Relaxed structures: Al0.125Ga0.875As/In0.125Ga0.875As on GaAs(001)

Each layer is strained to the substrate's lattice, and an alloy is one quasirandom cell.

A superlattice of the two layers (Al4As48Ga40In4), relaxed in r2SCAN:
96
Lattice="7.9917 0 0 0 7.9917 0 0 0 34.2265" pbc="T T T"
Ga 0.021 4.017 0.709
Al 0.019 7.966 0.702
Ga 3.977 7.965 0.716
Ga 3.98 4.017 0.758
As 6.007 3.995 2.122
As 1.993 7.965 2.143
As 5.999 7.987 2.103
As 1.989 4.018 2.162
Ga 1.996 1.993 3.537
Al 5.996 1.99 3.524
Ga 5.997 5.994 3.532
Ga 1.997 5.996 3.579
As 4.001 1.997 4.94
As 7.988 1.994 4.944
As 4.007 5.993 4.959
As 7.982 5.995 4.963
Ga 3.998 0.003 6.361
Ga 7.99 0.003 6.361
Ga 3.998 3.992 6.361
Ga 7.99 3.991 6.361
As 1.995 0 7.766
As 5.996 0.002 7.769
As 1.998 3.995 7.77
As 5.994 3.993 7.773
Ga 1.994 1.996 9.178
Ga 5.997 1.996 9.177
Ga 1.994 5.995 9.178
Ga 5.997 5.996 9.177
As 3.998 1.988 10.576
As 7.988 1.993 10.594
As -0.001 5.999 10.598
As 3.996 6.005 10.58
Ga 3.997 0.003 12.007
Al 7.984 0.002 12.014
Ga 3.999 3.995 11.959
Ga 7.987 3.994 12
As 1.998 0.014 13.415
As 5.989 0.005 13.436
As 2.021 3.986 13.374
As 5.967 3.99 13.394
Ga 2.021 2.02 14.828
Al 5.969 2.016 14.835
Ga 2.017 5.977 14.776
Ga 5.967 5.975 14.821
As 0.001 2.098 16.191
As 0.02 5.909 16.15
As 3.965 5.992 16.245
As 3.992 2.001 16.289
Ga 0.026 4.024 17.675
Ga 3.971 4.017 17.689
In 0.025 7.981 17.679
Ga 3.964 7.971 17.69
As 5.999 4.093 19.048
As 5.9 7.896 19.133
As 2.084 0.004 19.236
As 1.996 4.003 19.151
Ga 2.014 2.02 20.612
In 5.983 2.02 20.588
Ga 2.01 5.981 20.61
Ga 5.977 5.975 20.595
As 3.997 5.978 22.036
As 7.987 5.993 22.015
As 0.087 1.999 22.094
As 3.913 2.008 22.116
Ga 0.014 4.011 23.47
Ga 3.984 4.01 23.472
Ga 0.013 7.976 23.47
Ga 3.983 7.974 23.472
As 5.993 0 24.881
As 2.011 4.009 24.881
As 5.982 3.996 24.861
As 1.998 7.979 24.9
Ga 2.014 2.012 26.291
Ga 5.978 2.011 26.291
Ga 2.012 5.982 26.29
Ga 5.976 5.981 26.289
As 0.01 5.912 27.645
As 3.995 1.993 27.746
As 0.002 2.084 27.666
As 3.981 5.995 27.725
Ga 0.022 4.013 29.148
Ga 3.984 4.008 29.152
In 0.022 7.982 29.174
Ga 3.978 7.975 29.165
As 5.999 4.08 30.525
As 2.004 3.994 30.61
As 5.898 7.898 30.628
As 2.096 0.005 30.713
Ga 2.024 2.024 32.086
In 5.982 2.023 32.084
Ga 2.019 5.969 32.072
Ga 5.975 5.961 32.07
As 0.002 5.989 33.473
As 3.995 5.965 33.516
As 0.1 1.997 33.572
As 3.909 2.018 33.612
